Relaxed surfaces of MnFe6Ga6 (R-3m)

Miller indices refer to the conventional cell with roughly a = 12.6 Å, c = 7.9 Å. A slab's termination, or an adsorbate's site, needn't be the most stable one. Unless it was free, the lattice is the bulk crystal's, which may come from another functional.

A (11-20) slab (24 Fe, 24 Ga and 4 Mn atoms, net moment 59.5 μB), relaxed in RPBE:
52
Lattice="7.7681 0 0 2.5831 7.316 0 0 0 25.5568" pbc="T T F"
Ga 1.451 2.248 7.011
Ga 8.9 5.068 7.011
Ga 6.196 2.52 7.273
Ga 4.155 4.796 7.273
Fe 5.273 0.055 7.727
Fe 5.079 7.261 7.727
Ga 0 0 8.064
Fe 3.802 2.04 8.201
Fe 6.549 5.276 8.201
Ga 7.766 3.356 9.492
Ga 2.585 3.96 9.492
Mn 5.176 3.658 9.585
Mn 3.884 0 9.692
Fe 6.076 1.29 9.66
Fe 1.704 1.424 9.669
Fe 8.647 5.892 9.669
Fe 4.275 6.026 9.66
Fe 3.763 2.068 10.95
Fe 6.588 5.248 10.95
Ga 0 0 11.055
Fe 5.288 0.212 11.776
Ga 6.22 2.728 11.802
Ga 4.131 4.588 11.802
Fe 5.063 7.104 11.776
Ga 1.439 2.246 12.091
Ga 8.912 5.071 12.091
Ga 3.737 1.413 13.466
Ga 6.615 5.904 13.466
Ga 6.724 0.93 13.755
Fe 7.656 3.446 13.781
Fe 2.696 3.87 13.781
Ga 3.627 6.386 13.755
Ga 5.176 3.658 14.502
Fe 1.412 1.59 14.607
Fe 8.939 5.726 14.607
Fe 3.471 2.234 15.888
Fe 6.867 2.368 15.897
Mn 1.292 3.658 15.865
Fe 3.484 4.948 15.897
Fe 6.88 5.082 15.888
Mn 0 0 15.972
Ga 5.178 0.302 16.065
Ga 5.173 7.014 16.065
Fe 1.373 1.618 17.356
Fe 8.978 5.698 17.356
Ga 5.176 3.658 17.493
Fe 7.671 3.603 17.83
Fe 2.68 3.713 17.83
Ga 6.747 1.138 18.284
Ga 3.604 6.178 18.284
Ga 3.724 1.41 18.545
Ga 6.627 5.906 18.545

A (11-20) slab with H added as an adsorbate (24 Fe, 24 Ga, 1 H and 4 Mn atoms, net moment 59.7 μB), relaxed in RPBE with the first 35 atoms held:
53
Lattice="2.5831 7.316 0 -7.7681 0 0 0 0 25.5568" pbc="T T F"
Ga -6.317 2.248 5.761
Ga 1.132 5.068 5.761
Ga -1.572 2.52 6.023
Ga -3.613 4.796 6.023
Fe -2.495 0.055 6.477
Fe -2.69 7.261 6.477
Ga 0 0 6.814
Fe -3.966 2.04 6.951
Fe -1.219 5.276 6.951
Ga -0.002 3.356 8.242
Ga -5.183 3.96 8.242
Mn -2.592 3.658 8.335
Mn -3.884 0 8.442
Fe -1.692 1.29 8.41
Fe -6.064 1.424 8.419
Fe 0.879 5.892 8.419
Fe -3.493 6.026 8.41
Fe -4.005 2.068 9.7
Fe -1.18 5.248 9.7
Ga 0 0 9.805
Fe -2.48 0.212 10.526
Fe -2.705 7.104 10.526
Ga -1.548 2.728 10.552
Ga -3.637 4.588 10.552
Ga -6.329 2.246 10.841
Ga 1.144 5.071 10.841
Ga -4.031 1.413 12.216
Ga -1.154 5.904 12.216
Ga -1.044 0.93 12.505
Fe -0.112 3.446 12.531
Fe -5.073 3.87 12.531
Ga -4.141 6.386 12.505
Ga -2.592 3.658 13.252
Fe -6.356 1.59 13.357
Fe 1.171 5.726 13.357
Fe -4.286 2.238 14.646
Mn 1.289 3.653 14.612
Fe -0.9 5.086 14.65
Mn 0 0.006 14.733
Fe -0.905 2.379 14.657
Fe -4.289 4.943 14.66
Ga -2.601 0.294 14.756
Ga -2.608 7.02 14.827
Fe 1.187 5.702 16.099
Fe -6.391 1.616 16.17
Ga -2.594 3.687 16.247
Fe -0.107 3.591 16.621
Fe -5.078 3.713 16.62
Ga -1.082 1.113 16.998
Ga -4.187 6.188 17.035
Ga -3.931 1.389 17.249
Ga -1.17 5.884 17.301
H -6.445 2.902 17.435

A (11-20) slab with H added as an adsorbate (24 Fe, 24 Ga, 1 H and 4 Mn atoms, net moment 59.5 μB), relaxed in RPBE with the first 35 atoms held:
53
Lattice="2.5831 7.316 0 -7.7681 0 0 0 0 25.5568" pbc="T T F"
Ga -6.317 2.248 5.761
Ga 1.132 5.068 5.761
Ga -1.572 2.52 6.023
Ga -3.613 4.796 6.023
Fe -2.495 0.055 6.477
Fe -2.69 7.261 6.477
Ga 0 0 6.814
Fe -3.966 2.04 6.951
Fe -1.219 5.276 6.951
Ga -0.002 3.356 8.242
Ga -5.183 3.96 8.242
Mn -2.592 3.658 8.335
Mn -3.884 0 8.442
Fe -1.692 1.29 8.41
Fe -6.064 1.424 8.419
Fe 0.879 5.892 8.419
Fe -3.493 6.026 8.41
Fe -4.005 2.068 9.7
Fe -1.18 5.248 9.7
Ga 0 0 9.805
Fe -2.48 0.212 10.526
Fe -2.705 7.104 10.526
Ga -1.548 2.728 10.552
Ga -3.637 4.588 10.552
Ga -6.329 2.246 10.841
Ga 1.144 5.071 10.841
Ga -4.031 1.413 12.216
Ga -1.154 5.904 12.216
Ga -1.044 0.93 12.505
Fe -0.112 3.446 12.531
Fe -5.073 3.87 12.531
Ga -4.141 6.386 12.505
Ga -2.592 3.658 13.252
Fe -6.356 1.59 13.357
Fe 1.171 5.726 13.357
Fe -4.297 2.227 14.647
Mn 1.292 3.658 14.615
Fe -0.888 5.089 14.647
Mn 0 0 14.739
Fe -0.889 2.381 14.655
Fe -4.296 4.935 14.655
Ga -2.588 0.302 14.792
Ga -2.597 7.014 14.792
Fe -6.379 1.611 16.135
Fe 1.194 5.705 16.135
Ga -2.592 3.658 16.22
Fe -0.107 3.596 16.623
Fe -5.078 3.72 16.623
Ga -1.039 1.135 17.017
Ga -4.146 6.181 17.017
Ga -3.966 1.419 17.272
Ga -1.219 5.897 17.272
H 1.292 3.658 17.593

A (11-20) slab with OH added as an adsorbate (24 Fe, 24 Ga, 1 H, 4 Mn and 1 O atoms, net moment 58.7 μB), relaxed in RPBE with the first 35 atoms held:
54
Lattice="2.5831 7.316 0 -7.7681 0 0 0 0 25.5568" pbc="T T F"
Ga -6.317 2.248 5.761
Ga 1.132 5.068 5.761
Ga -1.572 2.52 6.023
Ga -3.613 4.796 6.023
Fe -2.495 0.055 6.477
Fe -2.69 7.261 6.477
Ga 0 0 6.814
Fe -3.966 2.04 6.951
Fe -1.219 5.276 6.951
Ga -0.002 3.356 8.242
Ga -5.183 3.96 8.242
Mn -2.592 3.658 8.335
Mn -3.884 0 8.442
Fe -1.692 1.29 8.41
Fe -6.064 1.424 8.419
Fe 0.879 5.892 8.419
Fe -3.493 6.026 8.41
Fe -4.005 2.068 9.7
Fe -1.18 5.248 9.7
Ga 0 0 9.805
Fe -2.48 0.212 10.526
Fe -2.705 7.104 10.526
Ga -1.548 2.728 10.552
Ga -3.637 4.588 10.552
Ga -6.329 2.246 10.841
Ga 1.144 5.071 10.841
Ga -4.031 1.413 12.216
Ga -1.154 5.904 12.216
Ga -1.044 0.93 12.505
Fe -0.112 3.446 12.531
Fe -5.073 3.87 12.531
Ga -4.141 6.386 12.505
Ga -2.592 3.658 13.252
Fe -6.356 1.59 13.357
Fe 1.171 5.726 13.357
Fe -4.314 2.256 14.581
Fe -0.908 2.375 14.638
Mn 1.265 3.68 14.59
Mn -0.013 0.005 14.742
Fe -4.27 4.968 14.668
Fe -0.938 5.112 14.671
Ga -2.599 0.321 14.79
Ga -2.609 7.056 14.85
Fe -6.439 1.66 16.077
Fe 1.161 5.699 16.104
Ga -2.631 3.623 16.212
Fe -5.136 3.71 16.532
Fe -0.141 3.655 16.562
Ga -4.357 6.227 17.022
Ga -1.025 1.22 17.052
Ga -4.129 1.452 17.209
Ga -0.974 6.009 17.432
O -2.9 6.082 18.382
H -3.044 5.248 18.871

A (11-20) slab with OH added as an adsorbate (24 Fe, 24 Ga, 1 H, 4 Mn and 1 O atoms, net moment 58.8 μB), relaxed in RPBE with the first 35 atoms held:
54
Lattice="2.5831 7.316 0 -7.7681 0 0 0 0 25.5568" pbc="T T F"
Ga -6.317 2.248 5.761
Ga 1.132 5.068 5.761
Ga -1.572 2.52 6.023
Ga -3.613 4.796 6.023
Fe -2.495 0.055 6.477
Fe -2.69 7.261 6.477
Ga 0 0 6.814
Fe -3.966 2.04 6.951
Fe -1.219 5.276 6.951
Ga -0.002 3.356 8.242
Ga -5.183 3.96 8.242
Mn -2.592 3.658 8.335
Mn -3.884 0 8.442
Fe -1.692 1.29 8.41
Fe -6.064 1.424 8.419
Fe 0.879 5.892 8.419
Fe -3.493 6.026 8.41
Fe -4.005 2.068 9.7
Fe -1.18 5.248 9.7
Ga 0 0 9.805
Fe -2.48 0.212 10.526
Fe -2.705 7.104 10.526
Ga -1.548 2.728 10.552
Ga -3.637 4.588 10.552
Ga -6.329 2.246 10.841
Ga 1.144 5.071 10.841
Ga -4.031 1.413 12.216
Ga -1.154 5.904 12.216
Ga -1.044 0.93 12.505
Fe -0.112 3.446 12.531
Fe -5.073 3.87 12.531
Ga -4.141 6.386 12.505
Ga -2.592 3.658 13.252
Fe -6.356 1.59 13.357
Fe 1.171 5.726 13.357
Fe -4.315 2.205 14.624
Mn 1.29 3.657 14.606
Fe -4.307 4.95 14.617
Fe -0.839 2.401 14.683
Fe -0.885 5.11 14.719
Mn -5.181 7.315 14.716
Ga -2.585 0.339 14.78
Ga -2.61 7.018 14.76
Fe 1.211 5.699 16.026
Fe -6.399 1.624 16.079
Ga -2.603 3.615 16.12
Fe -5.073 3.705 16.54
Fe -0.035 3.57 16.756
Ga -1.002 1.065 17.017
Ga -4.176 6.161 17.023
Ga -4.054 1.449 17.31
Ga -1.321 6.032 17.267
O -0.553 4.616 18.48
H 0.229 4.935 18.965

A (11-20) slab with OH added as an adsorbate (24 Fe, 24 Ga, 1 H, 4 Mn and 1 O atoms, net moment 60.2 μB), relaxed in RPBE with the first 35 atoms held:
54
Lattice="2.5831 7.316 0 -7.7681 0 0 0 0 25.5568" pbc="T T F"
Ga -6.317 2.248 5.761
Ga 1.132 5.068 5.761
Ga -1.572 2.52 6.023
Ga -3.613 4.796 6.023
Fe -2.495 0.055 6.477
Fe -2.69 7.261 6.477
Ga 0 0 6.814
Fe -3.966 2.04 6.951
Fe -1.219 5.276 6.951
Ga -0.002 3.356 8.242
Ga -5.183 3.96 8.242
Mn -2.592 3.658 8.335
Mn -3.884 0 8.442
Fe -1.692 1.29 8.41
Fe -6.064 1.424 8.419
Fe 0.879 5.892 8.419
Fe -3.493 6.026 8.41
Fe -4.005 2.068 9.7
Fe -1.18 5.248 9.7
Ga 0 0 9.805
Fe -2.48 0.212 10.526
Fe -2.705 7.104 10.526
Ga -1.548 2.728 10.552
Ga -3.637 4.588 10.552
Ga -6.329 2.246 10.841
Ga 1.144 5.071 10.841
Ga -4.031 1.413 12.216
Ga -1.154 5.904 12.216
Ga -1.044 0.93 12.505
Fe -0.112 3.446 12.531
Fe -5.073 3.87 12.531
Ga -4.141 6.386 12.505
Ga -2.592 3.658 13.252
Fe -6.356 1.59 13.357
Fe 1.171 5.726 13.357
Fe -0.859 5.071 14.647
Mn -7.767 0.001 14.711
Fe -4.322 2.244 14.654
Fe -0.833 2.443 14.706
Mn -6.475 3.654 14.688
Fe -4.358 4.868 14.708
Ga -2.591 0.35 14.769
Ga -2.594 6.964 14.769
Fe 1.172 5.705 16.045
Fe -6.351 1.601 16.053
Ga -2.591 3.671 16.276
Fe -0.042 3.562 16.929
Fe -5.138 3.766 16.946
Ga -1.003 1.068 16.99
Ga -4.181 6.256 16.99
Ga -3.974 1.385 17.209
Ga -1.175 5.943 17.22
O -6.483 3.634 18.435
H -6.411 2.772 18.879
